Relaxed surfaces of Pt2Sn3Pb3O16 (P2)

Miller indices refer to the conventional cell with roughly a = 4.8 Å, b = 5.7 Å, c = 10.5 Å, beta = 92.0°. A slab's termination, or an adsorbate's site, needn't be the most stable one. Unless it was free, the lattice is the bulk crystal's, which may come from another functional.

A (010) slab (32 O, 6 Pb, 4 Pt and 6 Sn atoms), relaxed in r2SCAN with the first 24 atoms held:
48
Lattice="4.811 0 0 0.4973 10.6426 0 0 0 24.7253" pbc="T T F"
O 3.709 0.922 10.043
O 1.29 4.314 10.021
O 4.019 6.328 10.021
O 1.599 9.721 10.043
Sn 4.913 2.624 10.423
Sn 0.396 8.019 10.423
Sn 2.406 0 11.415
Pb 2.654 5.321 11.38
O 1.413 1.741 11.67
O 3.895 8.902 11.67
O 3.7 3.502 11.751
O 1.608 7.141 11.751
O 3.624 0.839 12.974
O 1.37 4.418 13.002
O 3.938 6.225 13.002
O 1.684 9.804 12.974
Pb 2.526 2.649 13.42
Pb 2.782 7.994 13.42
Pt 0 0 14.382
Pt 0.249 5.321 14.405
O 1.058 1.666 14.624
O 4.25 8.977 14.624
O 3.896 3.71 14.704
O 1.413 6.932 14.704
O 3.737 0.915 7.201
O 1.268 4.364 7.197
O 4.041 6.278 7.197
O 1.571 9.727 7.201
Pb 2.529 2.663 7.66
Pb 2.78 7.979 7.66
Pt 0 0 8.618
Pt 0.249 5.321 8.633
O 1.078 1.64 8.874
O 3.896 3.73 8.94
O 1.413 6.912 8.94
O 4.23 9.003 8.874
O 3.701 1.018 15.734
O 1.607 9.624 15.734
O 1.315 4.271 15.755
O 3.994 6.372 15.755
Sn 4.934 2.647 16.25
Sn 0.374 7.995 16.25
Sn 2.406 0 16.864
Pb 2.654 5.321 17.04
O 1.288 1.488 17.486
O 4.02 9.155 17.486
O 3.844 3.698 17.616
O 1.465 6.945 17.616

A (001) slab (32 O, 6 Pb, 4 Pt and 6 Sn atoms), relaxed in r2SCAN:
48
Lattice="4.811 0 0 0 11.5289 0 0 0 25.0626" pbc="T T F"
Pb 2.08 7.408 7.159
O 0.7 2.634 7.347
O 0.736 1.453 7.878
O 1.054 9.096 7.939
Pt 4.619 4.06 8.28
O 0.694 5.879 8.289
O 3.043 11.436 8.829
O 3.222 5.254 8.923
O 3.315 8.008 8.898
O 3.433 2.652 8.952
Pb 2.098 9.736 9.62
Sn 4.3 1.006 9.874
Sn 4.419 6.76 9.91
Pb 1.981 3.969 10.099
O 0.995 7.954 10.676
O 0.494 10.921 10.652
O 0.962 2.176 10.788
O 0.452 5.156 10.948
O 3.2 6.358 11.646
O 3.119 9.344 11.568
O 3.237 0.712 11.657
O 3.117 3.534 11.844
Sn 1.929 7.772 12.429
Pt 4.33 10.737 12.406
Sn 1.887 2.008 12.633
Pt 4.298 4.972 12.656
O 0.7 9.298 13.219
O 0.617 0.593 13.416
O 0.579 6.477 13.406
O 0.698 3.579 13.495
O 3.365 10.92 14.114
O 2.855 7.94 14.275
O 2.821 2.189 14.387
O 3.322 5.157 14.41
Pb 1.835 9.734 14.964
Sn 4.208 0.995 15.153
Sn 4.328 6.77 15.188
Pb 1.719 3.972 15.442
O 0.384 8.417 16.111
O 0.595 11.019 16.139
O 0.501 2.244 16.165
O 0.773 5.671 16.233
O 3.122 0.115 16.773
Pt 4.008 9.824 16.782
O 2.762 3.332 17.123
O 3.081 7.218 17.184
O 3.117 8.399 17.716
Pb 1.737 1.644 17.903

A (010) slab (64 O, 12 Pb, 8 Pt and 12 Sn atoms), relaxed in r2SCAN with the first 36 atoms held:
96
Lattice="9.6221 0 0 0.4973 10.6426 0 0 0 25.9489" pbc="T T F"
O 1.29 4.314 11.245
O 6.101 4.314 11.245
O 4.019 6.328 11.245
O 8.83 6.328 11.245
O 3.709 0.922 11.267
O 8.52 0.922 11.267
O 1.599 9.721 11.267
O 6.41 9.721 11.267
Sn 4.913 2.624 11.647
Sn 9.724 2.624 11.647
Sn 0.396 8.019 11.647
Sn 5.207 8.019 11.647
Sn 2.406 0 12.639
Sn 7.217 0 12.639
Pb 2.654 5.321 12.603
Pb 7.465 5.321 12.603
O 1.413 1.741 12.894
O 6.224 1.741 12.894
O 3.895 8.902 12.894
O 8.706 8.902 12.894
O 3.7 3.502 12.974
O 8.511 3.502 12.974
O 1.608 7.141 12.974
O 6.419 7.141 12.974
O 3.624 0.839 14.198
O 8.435 0.839 14.198
O 1.37 4.418 14.226
O 6.181 4.418 14.226
O 3.938 6.225 14.226
O 8.749 6.225 14.226
O 1.684 9.804 14.198
O 6.496 9.804 14.198
Pb 2.526 2.649 14.644
Pb 7.337 2.649 14.644
Pb 2.782 7.994 14.644
Pb 7.593 7.994 14.644
O 0.2 1.218 7.412
O 5.011 1.218 7.412
O 4.08 0.794 8.198
O 8.891 0.794 8.198
O 1.161 4.579 8.367
O 5.972 4.579 8.367
O 3.98 6.26 8.418
O 8.791 6.26 8.418
O 1.801 9.765 8.484
O 6.612 9.765 8.484
Pb 2.393 2.836 8.654
Pb 7.204 2.836 8.654
Pb 2.798 7.933 8.911
Pb 7.609 7.933 8.911
Pt 0.598 10.63 9.828
Pt 5.409 10.63 9.828
Pt 5.021 5.332 9.856
Pt 9.832 5.332 9.856
O 4.308 8.971 10.048
O 9.119 8.971 10.048
O 1.106 1.677 10.083
O 5.917 1.677 10.083
O 3.871 3.747 10.136
O 8.682 3.747 10.136
O 1.408 6.911 10.179
O 6.219 6.911 10.179
Pt 5.292 10.622 15.564
Pt 10.103 10.622 15.564
Pt 5.011 5.351 15.685
Pt 9.822 5.351 15.685
O 1.269 1.484 15.879
O 6.08 1.484 15.879
O 1.222 7.065 15.867
O 6.033 7.065 15.867
O 3.94 3.639 16.021
O 8.751 3.639 16.021
O 4.029 9.157 15.974
O 8.84 9.157 15.974
O 3.796 1.049 16.986
O 8.607 1.049 16.986
O 3.851 6.391 16.974
O 8.662 6.391 16.974
O 1.495 9.634 16.973
O 6.306 9.634 16.973
O 1.232 4.401 17.176
O 6.043 4.401 17.176
Sn 0.362 2.581 17.308
Sn 5.173 2.581 17.308
Sn 5.051 8.012 17.503
Sn 9.862 8.012 17.503
Sn 2.903 10.617 17.962
Sn 7.714 10.617 17.962
O 1.448 1.586 18.68
O 6.259 1.586 18.68
Pb 2.624 5.505 18.677
Pb 7.435 5.505 18.677
O 3.935 9.194 18.767
O 8.746 9.194 18.767
O 1.311 7.137 18.872
O 6.122 7.137 18.872

A (11-2) slab (64 O, 12 Pb, 8 Pt and 12 Sn atoms), relaxed in r2SCAN with the first 41 atoms held:
96
Lattice="7.5083 0 0 1.6616 12.7413 0 0 0 26.1035" pbc="T T F"
O 4.778 4.087 10.706
O 1.834 10.441 10.799
Sn 1.994 2.242 11.149
O 6.243 0.156 11.244
Pb 5.824 2.269 11.236
Sn 6.55 8.57 11.219
O 3.257 6.491 11.307
Pb 2.896 8.623 11.254
O 8.347 7.718 11.531
O 3.79 1.464 11.565
Sn 1.279 5.755 11.715
Pb 5.837 12.113 11.696
Pt 5.098 5.785 11.76
Pt 2.192 12.164 11.772
O 2.111 3.972 12.172
O 6.792 10.283 12.224
O 6.899 5.052 12.323
O 3.92 11.37 12.397
O 0.924 1.189 12.625
O 5.487 7.522 12.723
O 5.932 2.413 13.385
O 2.879 8.846 13.38
O 4.606 4.925 13.484
O 1.676 11.415 13.564
O 1.696 6.118 13.792
O 6.26 12.472 13.884
Sn 6.419 4.272 14.234
O 3.161 2.187 14.329
Pb 2.741 4.3 14.322
Sn 3.467 10.6 14.304
Pb 7.322 10.654 14.34
O 7.683 8.521 14.392
O 0.707 3.495 14.65
O 5.265 9.749 14.616
Pb 1.092 1.403 14.781
Pt 2.016 7.816 14.845
Sn 5.705 7.786 14.8
Pt 4.957 1.453 14.857
O 6.537 6.003 15.257
O 3.709 12.313 15.309
O 3.816 7.083 15.409
O 3.417 0.835 7.133
O 1.632 4.687 7.235
O 7.961 7.344 7.305
O 6.434 10.919 7.295
O 0.417 2.145 7.617
O 4.936 8.479 7.652
Sn 5.021 0.13 8.059
Pb 1.572 0.412 8.102
O 3.986 5.721 8.143
Pb 6.098 6.77 8.119
O 3.536 10.929 8.107
O 8.637 12.317 8.067
O 6.364 4.518 8.168
Sn 2.034 6.465 8.159
Pb 1.417 10.159 8.568
Pt 0.712 3.746 8.658
Sn 4.432 3.836 8.72
Pt 5.326 10.102 8.663
O 5.2 1.979 8.99
O 2.418 8.249 9.058
O 2.509 3.034 9.239
O 6.995 9.289 9.325
O 5.714 11.88 9.573
O 1.07 5.485 9.691
O 1.512 0.386 10.296
O 5.957 6.809 10.288
O 7.681 2.902 10.42
O 4.741 9.377 10.5
O 6.666 0.655 15.542
O 5.325 3.227 15.67
O 2.33 9.581 15.737
O 1.51 6.902 16.487
O 7.401 10.906 16.51
O 4.401 0.839 16.642
O 2.978 4.363 16.589
O 6.031 8.138 16.907
O 1.421 1.76 17.014
O 7.38 4.149 17.414
Sn 6.171 0.029 17.546
Pb 7.166 6.314 17.453
Sn 3.273 6.41 17.478
O 4.401 10.503 17.461
Pb 4.248 12.682 17.5
Pb 5.144 3.299 17.823
Pt 1.7 3.597 17.823
Sn 2.341 9.75 17.762
Pt 6.303 9.944 17.775
O 5.047 5.528 18.017
O 2.096 11.786 18.001
O 3.29 8.153 18.431
O 8.008 9.189 18.393
O 6.316 1.722 18.576
O 1.854 5.373 18.628
O 3.251 2.819 18.685
O 6.421 11.698 18.653

A (11-1) slab (48 O, 9 Pb, 6 Pt and 9 Sn atoms), relaxed in r2SCAN with the first 28 atoms held:
72
Lattice="7.5083 0 0 -2.764 11.146 0 0 0 26.3261" pbc="T T F"
O -1.258 9.484 11
O 0.181 0.726 11.79
O 1.061 3.432 11.778
O 3.479 9.006 11.844
O 2.366 6.222 12.062
Pb 1.411 8.128 12.061
Pt 5.275 8.155 12.149
Sn -0.77 11.036 12.33
O 4.778 1.787 12.416
Pb 3.06 11.039 12.422
O -0.506 7.219 12.53
O 1.026 10.174 12.515
O 5.962 4.522 12.776
O -1.84 9.617 13.458
O 3.257 3.93 13.658
O 4.759 6.939 13.664
O 2.111 1.27 13.792
Sn 1.279 3.11 13.847
Pt 5.098 3.126 13.898
Sn -0.959 5.952 14.149
O 6.899 2.266 14.237
O 0.839 5.047 14.213
Pb 2.896 5.993 14.198
O 1.834 7.867 14.264
O 3.168 10.582 14.527
O 4.606 1.823 15.317
O 5.487 4.529 15.305
O 0.397 10.104 15.371
O 0.103 5.918 7.43
O 1.861 8.27 7.503
Pb 4.438 7.224 8.188
O 0.619 10.948 8.185
O -0.899 8.169 8.362
O 4.121 9.407 8.503
Pt 0.79 7.1 8.598
Sn 2.204 9.923 8.763
O 0.337 0.817 8.911
Pb -1.267 10.208 8.91
O 2.454 6.167 9.012
O 1.442 3.407 9.228
O 1.324 8.522 9.972
O 6.306 2.871 10.106
O 5.211 0.221 10.223
O 0.221 5.935 10.163
Sn 4.378 2.02 10.445
Pt 0.66 2.061 10.351
O 3.913 3.974 10.393
Sn 2.023 4.863 10.541
O 4.874 6.854 10.643
O 2.462 1.199 10.693
Pb 5.906 4.975 10.704
Pb -1.732 9.167 15.635
O -0.765 7.237 15.687
Pt 2.149 9.291 15.709
O 3.82 8.272 15.877
Pb 2.761 1.032 16.03
Sn 6.389 0.955 15.961
O 1.601 2.897 15.952
O 0.706 0.058 16.255
O 3.232 5.466 16.279
O 2.456 10.727 16.982
O 1.736 8.038 17.203
Sn 5.459 3.953 17.251
Pt 1.994 4.367 17.293
O 0.138 4.872 17.288
O 6.475 2.303 17.43
Sn 3.699 7.065 17.625
O 3.592 3.283 17.663
Pb -0.223 6.972 17.886
O 5.418 8.31 17.866
O 5.249 5.716 18.138
O 2.31 5.806 18.595
